Relaxed surfaces of W2S3Te (P3m1)

Miller indices refer to the conventional cell with roughly a = 3.3 Å, c = 13.3 Å. A slab's termination, or an adsorbate's site, needn't be the most stable one. Unless it was free, the lattice is the bulk crystal's, which may come from another functional.

A (0001) slab (3 S, 1 Te and 2 W atoms), relaxed in r2SCAN with the first 2 atoms held:
6
Lattice="3.2671 0 0 -1.6336 2.8294 0 0 0 24.8349" pbc="T T F"
Te 1.634 0.943 10.809
S 0 1.886 14.401
S 1.634 0.943 7.372
W 0 1.886 8.876
W 1.634 0.943 15.933
S 0 1.886 17.464

A (11-20) slab (21 S, 7 Te and 14 W atoms), relaxed in r2SCAN:
42
Lattice="5.6589 0 0 0 13.4437 0 0 0 24.5414" pbc="T T F"
Te 3.84 4.916 6.703
S 1.922 8.901 7.429
S 3.758 1.678 7.462
S 1.914 12.06 7.452
W 2.092 3.16 7.839
W 3.506 10.488 7.81
Te 0.93 5.436 8.6
W 4.862 3.374 8.812
W 0.856 10.471 9.007
S 4.753 8.871 9.1
S 4.752 12.072 9.129
S 0.854 1.708 9.164
Te 3.828 5.369 10.431
W 1.824 3.542 10.546
S 1.868 8.951 10.648
S 3.791 2.122 10.661
W 3.8 10.459 10.677
S 1.869 11.968 10.664
S 0.97 2.088 12.271
W 4.789 3.592 12.271
Te 1.01 5.53 12.271
S 4.702 8.897 12.271
W 0.904 10.454 12.271
S 4.707 12.014 12.271
S 3.791 2.122 13.881
S 1.868 8.951 13.894
W 3.8 10.459 13.865
S 1.869 11.968 13.877
W 1.824 3.542 13.996
Te 3.828 5.369 14.111
S 0.854 1.708 15.378
S 4.753 8.871 15.441
S 4.752 12.072 15.412
W 0.856 10.471 15.534
W 4.862 3.374 15.73
Te 0.93 5.436 15.941
W 2.092 3.16 16.702
W 3.506 10.488 16.731
S 3.758 1.678 17.08
S 1.922 8.901 17.113
S 1.914 12.06 17.089
Te 3.84 4.916 17.838

A (0001) slab (3 S, 1 Te and 2 W atoms), relaxed in r2SCAN with the first 2 atoms held:
6
Lattice="3.2671 0 0 -1.6336 2.8294 0 0 0 24.5918" pbc="T T F"
S 0 1.886 10.434
S 1.634 0.943 13.783
S 0 1.886 7.371
W 1.634 0.943 8.902
W 0 1.886 15.288
Te 1.634 0.943 17.219

A (10-13) slab (30 S, 10 Te and 20 W atoms), relaxed in r2SCAN with the first 22 atoms held:
60
Lattice="6.5343 0 0 1.6336 15.8991 0 0 0 26.7022" pbc="T T F"
W 1.634 6.295 11.377
W 4.901 6.295 11.377
S 3.267 8.094 11.398
S 6.534 8.094 11.398
S 3.267 11.933 11.591
S 6.534 11.933 11.591
W 1.634 13.708 11.597
W 4.901 13.708 11.597
S 1.634 3.993 12.155
S 4.901 3.993 12.155
Te 3.267 14.841 13.427
Te 6.534 14.841 13.427
W 3.267 4.784 13.77
W 6.534 4.784 13.77
S 1.634 6.584 13.791
S 4.901 6.584 13.791
S 1.634 10.422 13.984
S 4.901 10.422 13.984
W 3.267 12.198 13.989
W 6.534 12.198 13.989
S 3.267 2.482 14.547
S 6.534 2.482 14.547
Te 3.079 15.868 6.786
Te 6.716 15.891 6.794
S 1.634 6.854 7.498
S 4.901 8.582 7.781
W 3.181 7.707 9.057
W 6.621 7.707 9.057
S 1.634 9.482 9.108
S 1.633 13.118 9.204
S 4.901 13.191 9.193
W 3.201 14.866 9.153
W 6.6 14.866 9.152
S 3.279 5.447 9.791
S 6.523 5.447 9.791
Te 3.267 0.426 10.657
Te 6.534 0.485 10.683
Te 1.634 13.178 15.945
Te 4.901 13.192 15.94
W 1.634 3.336 16.105
W 4.901 3.296 16.142
S 3.294 5.108 16.149
S 6.507 5.108 16.15
S 3.259 8.722 16.08
S 6.543 8.723 16.08
W 1.634 10.509 16.408
W 4.9 10.514 16.387
S 1.634 1.01 16.717
S 4.901 0.995 17.029
W 3.519 8.703 18.335
W 6.282 8.703 18.335
W 0.218 1.914 18.368
W 3.049 1.914 18.368
S 1.634 3.805 18.461
Te 3.284 11.291 18.512
Te 6.518 11.292 18.511
S 4.901 3.513 18.593
S 4.9 7.041 19.143
S 1.633 8.197 19.66
S 1.634 0.9 19.956

A (01-13) slab (30 S, 10 Te and 20 W atoms), relaxed in r2SCAN with the first 22 atoms held:
60
Lattice="6.5343 0 0 -1.6336 15.8991 0 0 0 26.7022" pbc="T T F"
S 0 5.601 12.155
S 3.267 5.601 12.155
S 1.634 14.063 12.389
S 4.901 14.063 12.389
W 0 15.862 12.369
W 3.267 15.862 12.369
Te 1.634 10.019 12.711
Te 4.901 10.019 12.711
W 0 7.88 12.947
W 3.267 7.88 12.947
S 1.634 2.266 13.145
S 4.901 2.266 13.145
S 1.634 7.111 14.547
S 4.901 7.111 14.547
W 0 1.473 14.761
W 3.267 1.473 14.761
S 0 15.574 14.781
S 3.267 15.574 14.781
Te 0 11.53 15.104
Te 3.267 11.53 15.104
W 1.634 9.39 15.339
W 4.901 9.39 15.339
S 4.902 12.198 6.164
Te 4.93 5.822 6.39
S 1.635 12.356 6.745
S 0.099 2.619 7.058
Te 1.586 6.548 7.646
W -0.292 13.108 7.813
W 3.562 13.109 7.812
W -0.114 4.422 8.163
S -0.01 15.309 8.382
S 3.28 15.311 8.382
W 3.694 5.07 8.566
S 1.79 3.987 9.677
S 5.042 3.785 9.959
S -0.021 12.582 10.032
S 3.291 12.583 10.031
W 1.634 14.422 10.008
W 4.902 14.463 10.046
Te -0.04 8.32 10.187
Te 3.261 8.361 10.172
W 1.646 6.252 10.496
W 4.835 6.209 10.552
S 0.003 0.831 10.807
S 3.267 0.788 10.788
S -0.001 3.852 15.43
S 3.267 3.788 15.578
S -0.011 8.571 16.922
S 3.278 8.57 16.922
W 1.491 2.922 17.017
W 5.043 2.922 17.018
S 0 1.083 17.208
S 3.267 1.244 17.208
W 0 10.791 17.709
W 3.267 10.79 17.709
Te 1.633 13.015 17.74
S 1.601 4.074 18.789
S 4.934 4.076 18.788
S 1.634 10.055 19.208
Te 4.9 11.743 19.536

A (01-13) slab (30 S, 10 Te and 20 W atoms), relaxed in r2SCAN with the first 22 atoms held:
60
Lattice="6.5343 0 0 -1.6336 15.8991 0 0 0 26.7022" pbc="T T F"
S 0 5.601 12.155
S 3.267 5.601 12.155
S 1.634 14.063 12.389
S 4.901 14.063 12.389
W 0 15.862 12.369
W 3.267 15.862 12.369
Te 1.634 10.019 12.711
Te 4.901 10.019 12.711
W 0 7.88 12.947
W 3.267 7.88 12.947
S 1.634 2.266 13.145
S 4.901 2.266 13.145
S 1.634 7.111 14.547
S 4.901 7.111 14.547
W 0 1.473 14.761
W 3.267 1.473 14.761
S 0 15.574 14.781
S 3.267 15.574 14.781
Te 0 11.53 15.104
Te 3.267 11.53 15.104
W 1.634 9.39 15.339
W 4.901 9.39 15.339
S 4.902 13.189 6.083
Te 4.939 5.804 6.388
S 0.091 2.595 7.095
S 1.635 11.757 7.082
Te 1.584 6.546 7.65
W -0.109 13.125 7.809
W 3.378 13.125 7.808
W -0.116 4.416 8.183
S 0.027 15.326 8.411
S 3.242 15.327 8.412
W 3.696 5.075 8.568
S 1.793 3.993 9.683
S 5.029 3.787 9.971
W 1.634 14.419 10.022
W 4.902 14.467 10.025
S -0.046 12.599 10.053
S 3.315 12.599 10.053
Te -0.041 8.332 10.183
Te 3.259 8.361 10.175
W 4.845 6.218 10.547
W 1.632 6.262 10.496
S 0.003 0.83 10.806
S 3.267 0.8 10.796
S 0 3.853 15.431
S 3.267 3.787 15.581
S -0.011 8.567 16.92
S 3.278 8.566 16.919
W 1.488 2.914 17.018
W 5.047 2.914 17.018
S 0 1.072 17.207
S 3.267 1.237 17.207
W 0.011 10.785 17.709
W 3.256 10.784 17.709
Te 1.633 13.017 17.729
S 1.602 4.064 18.791
S 4.932 4.064 18.791
S 1.634 10.05 19.217
Te 4.9 11.761 19.514
